Relaxed surfaces of AgGaO2 (R-3m)

Miller indices refer to the conventional cell with roughly a = 3.0 Å, c = 18.5 Å. A slab's termination, or an adsorbate's site, needn't be the most stable one. Unless it was free, the lattice is the bulk crystal's, which may come from another functional.

A (01-12) slab (3 Ag, 3 Ga and 6 O atoms), relaxed in RPBE:
12
Lattice="3.07 0 0 0 6.5679 0 0 0 20.6778" pbc="T T F"
O 0 3.087 7.238
Ag 0 5.188 7.7
Ga 1.535 2.081 7.887
O 0 0.714 8.27
O 1.535 2.352 9.852
Ga 0 1.132 10.339
Ag 1.535 4.416 10.339
O 1.535 6.479 10.826
O 0 1.549 12.408
Ga 1.535 0.182 12.791
Ag 0 3.643 12.978
O 0 5.744 13.439

A (01-12) slab with H added as an adsorbate (6 Ag, 6 Ga, 1 H and 12 O atoms), relaxed in RPBE with the first 14 atoms held:
25
Lattice="6.1399 0 0 0 6.5679 0 0 0 20.6778" pbc="T T F"
O 0 3.087 5.988
O 3.07 3.087 5.988
Ag 0 5.188 6.45
Ag 3.07 5.188 6.45
Ga 1.535 2.081 6.637
Ga 4.605 2.081 6.637
O 0 0.714 7.02
O 3.07 0.714 7.02
O 1.535 2.352 8.602
O 4.605 2.352 8.602
Ga 0 1.132 9.089
Ga 3.07 1.132 9.089
Ag 1.535 4.416 9.089
Ag 4.605 4.416 9.089
O 1.53 6.498 9.687
O 4.609 6.498 9.687
O 3.07 1.728 11.149
O 0 1.545 11.271
Ga 1.61 0.407 11.6
Ga 4.529 0.407 11.6
Ag 0 3.682 11.715
Ag 3.07 3.854 11.76
O 3.069 5.976 12.388
O 6.139 5.822 12.464
H 6.138 5.794 13.44

A (01-12) slab with H added as an adsorbate (6 Ag, 6 Ga, 1 H and 12 O atoms), relaxed in RPBE with the first 14 atoms held:
25
Lattice="6.1399 0 0 0 6.5679 0 0 0 20.6778" pbc="T T F"
O 0 3.087 5.988
O 3.07 3.087 5.988
Ag 0 5.188 6.45
Ag 3.07 5.188 6.45
Ga 1.535 2.081 6.637
Ga 4.605 2.081 6.637
O 0 0.714 7.02
O 3.07 0.714 7.02
O 1.535 2.352 8.602
O 4.605 2.352 8.602
Ga 0 1.132 9.089
Ga 3.07 1.132 9.089
Ag 1.535 4.416 9.089
Ag 4.605 4.416 9.089
O 1.54 6.512 9.717
O 4.652 6.522 9.708
O 5.898 2.004 11.111
O 3.032 1.504 11.324
H 0.606 1.858 11.574
Ga 4.677 0.338 11.654
Ga 1.85 6.512 11.67
Ag 6.054 4.134 11.823
Ag 3.089 3.591 11.864
O 3.354 5.664 12.381
O 0.166 6.241 12.458
